Relaxed structures: amorphous Sb55Ge7Se38

A learned potential made each cell by melting and quenching, and DFT then relaxed it at 0 K.

A cell of the glass, with its volume free (Ge7Sb54Se37), relaxed in r2SCAN+rVV10:
98
Lattice="14.4394 0 0 0 14.4394 0 0 0 14.4394" pbc="T T T"
Sb 5.83 10.813 0.015
Sb 6.523 0.851 0.192
Se 9.039 5.677 0.273
Sb 1.749 6.336 0.311
Sb 1.987 12.396 0.504
Se 11.002 10.849 0.618
Sb 11.587 6.992 0.702
Sb 14.275 8.41 0.835
Sb 4.009 8.785 1.023
Se 7.955 9.158 1.723
Sb 13.8 12.872 1.677
Se 11.069 0.465 1.767
Ge 11.747 2.743 1.78
Sb 4.317 14.337 1.88
Se 14.07 2.916 2.447
Se 2.612 10.784 2.508
Se 4.629 4.504 2.734
Sb 11.457 9.251 2.671
Sb 5.68 11.999 2.684
Sb 8.459 12.834 2.749
Sb 2.076 5.32 3.065
Sb 0.649 0.572 3.215
Sb 5.881 8.619 3.243
Sb 14.38 10.264 3.181
Se 10.575 4.083 3.393
Sb 8.054 1.125 3.637
Sb 6.645 5.897 3.618
Se 13.521 6.547 3.664
Se 2.657 7.61 4.085
Se 11.591 12.902 4.572
Sb 3.928 0.763 4.711
Sb 9.589 8.134 4.825
Sb 12.744 4.356 4.876
Ge 0.449 8.07 5.136
Sb 10.423 0.959 5.341
Sb 8.283 10.626 5.55
Sb 0.898 12.286 5.603
Sb 13.739 0.264 5.742
Sb 6.514 0.091 5.79
Sb 3.765 12.489 5.791
Sb 5.367 6.493 6.103
Sb 4.813 3.698 6.252
Sb 0.982 4.402 6.736
Se 1.297 1.835 6.834
Se 8.941 3.099 6.836
Sb 11.729 8.344 6.83
Sb 10.698 11.782 6.82
Se 11.469 5.667 6.974
Sb 7.881 7.083 7.307
Se 9.637 14.062 7.445
Ge 1.714 7.333 7.519
Se 2.467 9.645 7.547
Se 7.021 9.57 7.572
Sb 0.09 10.676 7.836
Sb 6.68 2.245 7.869
Se 12.265 2.229 8.395
Sb 3.186 4.029 8.607
Se 6.446 13.062 8.706
Sb 13.318 4.693 8.808
Sb 3.926 12.42 8.793
Se 14.101 7.519 8.912
Ge 10.085 2.974 9.038
Se 3.544 6.6 9.157
Sb 0.476 14.336 9.195
Se 3.066 0.395 9.467
Sb 7.019 5.512 9.53
Sb 10.235 8.594 9.461
Se 9.785 11.201 9.689
Se 0.612 11.899 10.098
Se 9.019 1.317 10.431
Sb 9.645 5.221 10.474
Sb 7.418 11.912 10.834
Se 5.62 10.072 10.891
Se 1.263 4.126 11.173
Sb 12.38 9.71 11.279
Ge 14.148 7.596 11.362
Sb 13.787 1.114 11.68
Sb 2.277 6.541 11.674
Se 6.033 3.68 11.772
Sb 3.341 1.915 12.09
Sb 8.581 3.151 12.271
Se 12.714 5.9 12.304
Se 2.508 9.421 12.361
Sb 3.992 11.696 12.352
Se 5.277 0.056 12.486
Se 8.708 8.877 12.537
Se 12.39 13.52 12.537
Se 1.334 0.644 13.317
Sb 0.333 10.487 13.339
Ge 10.924 9.007 13.461
Sb 10.455 0.51 13.639
Sb 14.375 4.265 13.561
Se 5.531 6.97 13.757
Se 11.515 3.495 14.048
Ge 7.78 7.588 14.334
Sb 8.339 12.999 14.346
Se 3.407 3.275 14.389
Sb 5.822 4.246 14.392

A cell of the glass, with its volume free (Ge7Sb56Se39), relaxed in r2SCAN+rVV10:
102
Lattice="14.6967 0 0 0 14.6967 0 0 0 14.6967" pbc="T T T"
Se 5.783 6.539 0.01
Sb 8.533 10.223 0.022
Se 9.554 3.957 0.095
Sb 11.97 1.361 0.29
Sb 4.202 10.984 0.351
Se 13.743 14.045 0.462
Sb 7.807 1.926 0.852
Se 4.452 2.534 0.863
Se 10.986 8.807 1.133
Sb 12.227 11.221 1.168
Se 6.196 13.905 1.261
Ge 7.271 7.969 1.35
Se 2.516 13.882 1.555
Se 12.627 5.628 1.763
Sb 2.982 4.22 2.246
Se 2.891 7.618 2.284
Sb 8.875 14.267 2.353
Sb 12.923 3.136 2.517
Sb 1.611 9.888 2.473
Sb 7.604 11.197 2.699
Sb 0.281 14.677 2.669
Se 5.82 9.295 2.847
Se 8.41 6.422 2.908
Sb 4.53 14.646 3.124
Se 4.932 5.407 3.447
Se 11.389 14.469 3.44
Sb 14.616 6.115 3.486
Sb 10.453 7.896 3.522
Sb 13.907 8.924 3.707
Sb 6.345 3.213 3.943
Se 10.718 3.229 3.874
Se 14.65 12.46 3.932
Sb 12.001 11.992 3.997
Se 2.253 2.519 4.125
Se 9.372 10.12 4.362
Se 7.772 0.418 4.621
Sb 3.816 12.155 4.58
Sb 11.925 1.728 5.687
Se 13.316 5.536 5.665
Sb 4.136 3.188 5.835
Sb 7.998 4.767 5.767
Se 2.341 6.895 5.902
Sb 6.196 11.869 6.117
Sb 2.452 14.239 6.071
Se 14.163 9.352 6.24
Ge 9.513 0.625 6.267
Sb 6.022 8.957 6.362
Se 4.647 0.78 6.732
Sb 3.16 9.247 6.766
Se 5.843 5.715 6.891
Se 9.417 13.043 7.047
Sb 0.079 7.014 7.238
Se 13.147 13.754 7.258
Se 0.228 2.334 7.809
Sb 8.596 2.698 7.759
Sb 9.425 9.439 7.927
Sb 11.384 3.544 7.963
Se 11.769 10.44 8.537
Ge 11.314 12.769 8.453
Ge 2.794 13.234 8.496
Se 10.177 7.017 8.553
Sb 5.226 12.155 8.817
Se 2.666 4.626 8.931
Ge 13.706 0.678 8.972
Sb 5.938 8.957 9.31
Sb 6.551 6.024 9.382
Sb 0.711 11.791 9.383
Sb 6.248 2.247 9.49
Sb 2.475 8.4 9.564
Se 11.632 1.619 9.687
Sb 7.115 14.132 9.709
Se 8.237 10.035 10.103
Sb 2.713 0.605 10.222
Sb 0.917 3.307 10.335
Se 13.655 5.15 10.481
Sb 3.933 6.117 10.657
Se 11.068 13.509 10.716
Ge 9.931 6.714 10.919
Sb 13.576 8.267 10.873
Se 10.088 4.333 10.98
Sb 2.88 10.894 11.032
Sb 0.157 14.106 11.039
Sb 10.89 11.14 11.817
Se 13.456 10.756 11.927
Sb 6.475 2.757 12.349
Se 7.975 6.896 12.335
Se 11.512 7.756 12.368
Sb 6.381 13.819 12.455
Ge 8.451 4.509 12.734
Sb 1.131 7.671 12.683
Se 2.419 3.962 12.798
Sb 3.498 14.234 12.781
Sb 12.831 4.677 12.938
Sb 8.602 0.885 13.014
Sb 6.204 10.961 12.954
Se 13.609 2.189 13.122
Sb 1.713 11.569 13.57
Sb 0.654 5.329 14.214
Sb 10.24 12.633 14.295
Sb 2.269 1.712 14.373
Sb 3.702 8.066 14.557
Sb 0.008 9.51 14.676

A cell of the glass, with its volume free (Ge7Sb54Se37), relaxed in r2SCAN+rVV10:
98
Lattice="14.4453 0 0 0 14.4453 0 0 0 14.4453" pbc="T T T"
Se 3.281 2.273 0.041
Se 2.045 8.425 0.002
Sb 5.835 9.175 0.08
Se 13.436 10.529 0.147
Se 4.911 6.115 0.345
Se 6.435 11.83 0.326
Sb 9.27 4.849 1.015
Se 9.535 8.28 1.055
Sb 12.494 2.277 1.338
Ge 2.637 6.374 1.276
Sb 13.183 6.434 1.406
Ge 0.078 8.826 1.425
Sb 3.654 10.59 1.421
Sb 5.081 1.09 1.611
Sb 10.463 10.574 1.762
Sb 9.578 14.007 2.019
Sb 0.603 3.209 2.414
Se 3.003 13.807 2.409
Sb 7.319 8.801 2.529
Se 10.963 3.905 2.75
Sb 13.984 12.688 2.943
Se 8.271 11.182 3.052
Se 11.9 0.533 3.165
Se 4.709 3.091 3.151
Sb 7.532 5.664 3.208
Sb 1.265 10.273 3.333
Se 7.802 0.7 3.355
Se 14.357 5.426 3.648
Se 11.735 9.53 3.834
Se 4.901 10.264 3.754
Sb 2.981 6.557 4.119
Sb 1.311 0.124 4.267
Sb 6.893 3.237 4.701
Sb 9.985 6.261 4.703
Sb 5.098 12.71 4.763
Ge 12.435 11.604 4.881
Sb 10.396 2.284 5.404
Sb 5.627 7.503 5.427
Sb 0.936 8.136 5.37
Se 10.375 12.777 5.429
Se 12.797 3.282 5.914
Sb 2.792 3.771 5.923
Sb 9.077 8.73 5.975
Sb 2.521 12.338 5.997
Se 9.248 4.481 6.486
Sb 5.359 4.869 6.587
Sb 6.908 11.582 6.715
Se 5.276 0.726 6.841
Sb 2.872 9.553 6.842
Sb 13.515 10.645 7.102
Se 14.163 0.243 7.327
Sb 12.567 6.689 7.614
Sb 1.297 5.556 7.664
Ge 10.694 13.42 7.719
Se 9.78 1.157 7.91
Sb 5.732 9.178 7.899
Sb 3.067 1.686 7.97
Sb 11.148 9.149 7.951
Sb 12.824 2.315 8.339
Sb 7.94 7.344 8.262
Ge 13.009 12.901 8.394
Ge 5.618 13.265 8.401
Sb 2.924 12.97 8.815
Se 9.308 11.844 8.893
Sb 6.415 3.781 9.092
Se 3.273 6.52 9.14
Sb 1.771 10.31 9.343
Se 0.427 3.633 9.353
Sb 10.806 5.451 9.535
Se 14.029 7.543 9.635
Se 4.23 2.772 10.038
Sb 7.037 0.346 10.2
Sb 9.717 7.939 10.463
Sb 5.923 6.175 10.688
Sb 3.912 9.28 10.919
Se 6.807 10.994 11.041
Sb 13.647 12.748 10.978
Se 11.868 10.834 11.236
Se 12.095 0.378 11.273
Se 1.65 0.744 11.304
Sb 8.775 12.747 11.301
Sb 12.988 5.53 11.454
Sb 2.197 7.018 11.594
Sb 8.908 3.611 11.811
Se 8.152 6.14 12.217
Se 5.452 0.064 12.26
Sb 13.685 9.302 12.28
Sb 13.983 1.863 12.363
Se 3.255 11.322 12.52
Sb 4.053 4.99 12.58
Ge 5.488 12.162 12.641
Se 11.257 3.786 12.887
Se 12.048 7.433 13.064
Sb 2.397 14.405 13.71
Se 9.504 0.806 14.145
Se 14.309 0.203 14.414
Sb 7.696 2.647 14.381
Sb 0.714 4.828 14.424

A cell of the glass, with its volume free (Ge7Sb56Se39), relaxed in r2SCAN+rVV10:
102
Lattice="14.6045 0 0 0 14.6045 0 0 0 14.6045" pbc="T T T"
Sb 6.514 1.002 0.069
Se 3.55 6.064 0.197
Se 13.241 10.193 0.187
Se 6.915 7.687 0.364
Se 12.129 14.15 0.477
Sb 1.313 9.988 0.776
Sb 10.759 1.699 1.005
Se 1.195 3.734 1.332
Se 9.746 9.11 1.534
Se 8.978 12.782 1.465
Se 8.516 4.351 1.845
Sb 14.496 5.94 1.834
Sb 14.43 14.577 1.839
Sb 11.68 10.821 2.285
Ge 4.533 6.437 2.439
Se 12.534 2.866 2.475
Sb 6.331 11.356 2.523
Se 4.495 3.765 2.563
Sb 6.609 0.769 2.903
Se 2.379 0.956 3.067
Sb 4.26 9.444 3.226
Ge 8.448 9.933 3.377
Sb 1.837 11.162 3.442
Sb 9.323 0.086 3.472
Se 13.99 12.696 3.526
Sb 2.004 6.805 3.617
Sb 6.922 3.493 3.722
Sb 3.694 13.528 3.746
Se 12.582 8.746 3.766
Sb 11.233 4.414 4.162
Se 1.232 4.553 4.83
Se 7.815 8.071 4.754
Se 9.909 11.301 4.762
Sb 14.161 1.436 4.934
Sb 3.522 3.346 5.003
Se 9.585 2.626 5.086
Sb 0.59 9.299 5.497
Ge 11.436 9.628 5.716
Se 4.597 5.767 5.815
Se 12.348 14.38 5.933
Sb 4.95 9.025 5.983
Se 8.369 13.976 5.963
Sb 12.96 3.635 6.445
Sb 2.505 13.066 6.371
Sb 6.389 0.919 6.665
Se 10.027 5.946 6.849
Sb 9.26 8.441 6.944
Sb 13.341 11.103 6.97
Sb 1.512 1.053 7.053
Sb 7.722 4.687 7.185
Se 2.591 9.35 7.211
Sb 10.985 1.628 7.276
Sb 6.461 11.194 7.307
Sb 13.646 6.87 7.583
Sb 4.828 13.432 8.029
Ge 4.49 5.644 8.207
Se 4.32 3.272 8.421
Sb 14 14.288 8.454
Se 9.025 3.29 8.958
Se 6.658 6.32 8.957
Se 9.429 11.506 8.978
Ge 0.835 5.56 9.22
Sb 13.009 9.283 9.164
Sb 7.579 1.125 9.318
Sb 2.078 11.465 9.319
Sb 11.847 5.505 9.46
Sb 5.37 9.629 9.547
Se 2.914 6.791 9.602
Sb 13.254 2.206 9.662
Sb 1.541 2.956 9.86
Se 10.761 14.216 10.293
Ge 11.526 11.84 10.378
Se 10.484 7.472 10.456
Se 1.121 13.724 10.587
Sb 5.659 2.828 10.68
Sb 0.586 9.646 10.992
Se 7.403 9.159 11.118
Se 13.906 5.777 11.166
Ge 8.568 11.227 11.172
Sb 4.325 11.691 11.216
Se 4.24 0.758 11.276
Sb 12.374 0.693 11.975
Sb 14.064 12.233 11.973
Se 2.454 4.158 12.119
Se 7.155 12.932 12.14
Sb 8.778 3.564 12.266
Sb 9.086 6.508 12.519
Se 10.478 11.042 12.537
Sb 12.882 7.828 13.047
Sb 5.093 7.284 13.147
Se 0.775 1.143 13.25
Sb 11.446 3.305 13.256
Sb 0.28 3.717 13.522
Sb 4.157 10.009 13.623
Sb 3.356 1.457 13.658
Sb 8.907 14.117 13.802
Se 0.536 7.009 14.133
Se 3.523 13.446 14.347
Sb 6.931 3.849 14.454
Sb 11.089 6.201 14.546
Sb 6.949 10.27 14.468
Sb 1.062 12.706 14.48

A cell of the glass, with its volume free (Ge7Sb54Se37), relaxed in r2SCAN+rVV10:
98
Lattice="14.4014 0 0 0 14.4014 0 0 0 14.4014" pbc="T T T"
Sb 8.047 12.953 0.278
Sb 13.436 5.125 0.369
Sb 13.271 2.26 0.456
Sb 8.982 5.724 0.612
Se 11.937 8.454 0.582
Sb 12.286 11.898 0.594
Sb 1.717 2.478 0.934
Sb 4.013 7.678 1.016
Sb 6.088 9.72 1.158
Se 8.532 8.816 1.398
Sb 6.98 1.022 1.911
Sb 2.131 9.717 1.935
Se 14.185 13.165 1.919
Sb 11.463 6.322 2.048
Se 4.121 12.42 1.977
Sb 5.347 3.678 2.162
Sb 0.976 4.997 2.522
Se 10.435 13.634 2.482
Se 0.42 7.868 2.817
Sb 9.389 2.231 2.949
Sb 3.761 0.415 3.021
Se 12.963 2.259 3.076
Sb 7.849 4.829 3.13
Sb 3.781 6.061 3.371
Ge 12.601 14.344 3.395
Sb 9.16 9.06 3.94
Se 12.34 10.322 4.146
Se 3.03 9.878 4.391
Se 6.963 12.486 4.422
Sb 6.332 9.169 4.492
Sb 9.749 11.96 4.524
Sb 0.143 11.849 4.897
Sb 6.043 0.542 4.999
Se 2.149 14.073 4.96
Sb 1.822 7.649 5.113
Se 2.992 3.341 5.21
Sb 6.003 6.449 5.329
Se 9.179 1.312 5.364
Sb 0.348 3.549 5.496
Ge 10.933 6.142 5.762
Sb 12.653 13.782 5.983
Ge 9.022 3.583 6.331
Se 11.626 3.803 6.412
Ge 12.415 9.613 6.44
Se 5.97 3.255 6.706
Sb 6.872 10.928 6.706
Se 12.692 7.348 6.988
Sb 4.043 14.281 6.978
Sb 0.179 1.138 7.225
Se 8.941 6.749 7.233
Se 4.094 6.886 7.158
Se 0.125 10.426 7.165
Sb 4.049 11.413 7.23
Se 10.384 10.537 7.361
Se 0.826 5.162 7.512
Sb 3.403 4.308 7.6
Se 6.694 14.213 8.461
Ge 6.788 2.158 8.611
Sb 12.61 2.712 8.685
Se 9.008 3.005 8.798
Sb 10.8 0.432 8.9
Sb 9.732 8.537 8.968
Sb 6.735 6.367 9.141
Se 7.131 9.013 9.202
Se 12.828 13.037 9.188
Se 2.002 8.803 9.668
Se 4.516 11.488 9.828
Sb 1.897 11.456 9.996
Se 2.322 0.21 10.179
Se 5.461 2.722 10.515
Se 9.405 11.534 10.628
Sb 1.558 3.844 10.696
Sb 14.313 6.31 10.762
Sb 4.966 0.146 10.896
Ge 11.786 11.78 10.932
Se 4.651 6.38 11.049
Se 8.301 5.823 11.156
Sb 13.019 9.424 11.177
Sb 10.711 1.189 11.709
Se 14.063 2.351 11.667
Se 12.044 5.518 11.774
Sb 3.325 8.52 11.863
Sb 8.183 14.288 12.118
Sb 1.17 0.337 12.537
Sb 10.946 7.86 12.589
Se 1.935 11.593 12.65
Sb 6.575 9.452 12.689
Sb 12.528 13.592 12.719
Ge 6.648 6.622 12.764
Sb 9.178 10.552 13.096
Sb 1.213 7.074 13.332
Sb 2.452 4.449 13.374
Se 4.425 0.719 13.557
Sb 5.359 4.252 13.746
Sb 14.327 10.115 13.657
Sb 7.559 2.223 13.757
Sb 5.177 12.648 14.01
Se 9.859 3.382 14.126

A cell of the glass, with its volume free (Ge7Sb56Se39), relaxed in r2SCAN+rVV10:
102
Lattice="14.6252 0 0 0 14.6252 0 0 0 14.6252" pbc="T T T"
Sb 4.02 1.279 0.014
Ge 0.652 4.34 0.117
Sb 0.546 12.86 0.386
Se 4.597 8.225 0.598
Se 10.804 8.416 0.574
Sb 2.425 10.615 0.657
Se 6.351 0.251 0.82
Sb 7.952 3.8 1.045
Sb 7.074 8.129 1.141
Sb 10.667 4.916 1.26
Sb 0.219 8.82 1.319
Se 12.133 2.8 1.665
Sb 2.511 6.524 1.934
Sb 11.966 14.272 1.853
Ge 14.049 11.25 2.194
Se 11.65 11.645 2.151
Se 0.376 4.874 2.371
Se 3.032 13.972 2.5
Ge 5.379 13.703 2.64
Se 6.079 11.439 2.664
Sb 9.202 14.393 2.863
Se 6.993 6.227 2.984
Sb 11.44 8.512 3.197
Se 5.124 3.02 3.311
Se 10.812 5.993 3.705
Se 9.152 9.477 3.934
Sb 2.903 10.381 3.994
Se 9.238 2.086 4.061
Sb 4.336 5.448 4.091
Se 0.365 1.35 4.235
Sb 11.768 2.681 4.291
Sb 12.755 14.549 4.617
Sb 0.358 11.65 4.74
Se 6.282 14.524 4.715
Se 2.322 8.071 4.939
Se 2.339 3.789 4.972
Sb 8.422 7.254 5.055
Se 9.796 13.096 5.063
Sb 2.387 14.366 5.079
Sb 6.51 11.763 5.264
Sb 4.327 1.963 5.563
Se 14.023 5.752 5.828
Sb 14.16 9.089 5.825
Se 6.327 8.746 6.01
Se 4.032 11.788 6.081
Se 7.46 4.255 6.198
Sb 8.736 0.158 6.82
Sb 11.549 10.254 6.773
Ge 0.977 4.274 6.876
Sb 14.272 1.966 7.035
Sb 5.554 5.822 7.172
Se 11.259 3.601 7.386
Ge 12.406 5.726 7.595
Se 11.144 0.019 7.809
Sb 10.6 7.719 7.815
Se 1.612 0.559 7.999
Se 7.803 12.667 8.169
Sb 8.917 4.443 8.368
Sb 3.033 7.583 8.365
Sb 7.419 9.225 8.398
Se 4.399 3.905 8.533
Sb 14.36 13.22 8.461
Sb 0.47 8.999 8.629
Ge 2.255 5.044 8.826
Sb 1.838 11.451 9.111
Sb 5.385 13.244 9.05
Sb 4.87 10.345 9.248
Se 7.984 2.182 9.428
Sb 12.271 11.06 9.449
Se 13.693 5.632 9.619
Sb 6.872 6.696 9.7
Sb 13.831 2.985 10.002
Sb 10.952 0.605 10.318
Sb 11.88 8.377 10.418
Sb 3.486 1.673 10.51
Se 13.486 14.619 10.722
Sb 10.132 12.496 10.841
Sb 4.242 6.853 10.961
Sb 1.671 3.828 11.157
Se 10.38 4.558 11.159
Sb 9.22 8.69 11.541
Se 2.2 14.257 11.549
Sb 6.378 14.213 11.639
Sb 8.015 3.519 11.8
Sb 7.479 11.575 11.824
Se 1.12 8.164 11.972
Sb 5.044 9.376 11.999
Sb 2.358 10.397 12.288
Se 4.952 2.612 12.583
Sb 13.907 11.674 12.698
Sb 12.784 2.881 12.798
Sb 10.066 6.396 13.079
Sb 4.043 13.41 13.149
Sb 13.581 8.864 13.322
Se 13.506 5.315 13.383
Sb 11.305 12.47 13.488
Ge 9.978 10.186 13.713
Se 8.945 2.136 13.782
Sb 7.259 5.951 13.771
Se 0.438 2.095 13.954
Se 2.808 5.192 14.306
Se 7.938 11.338 14.372
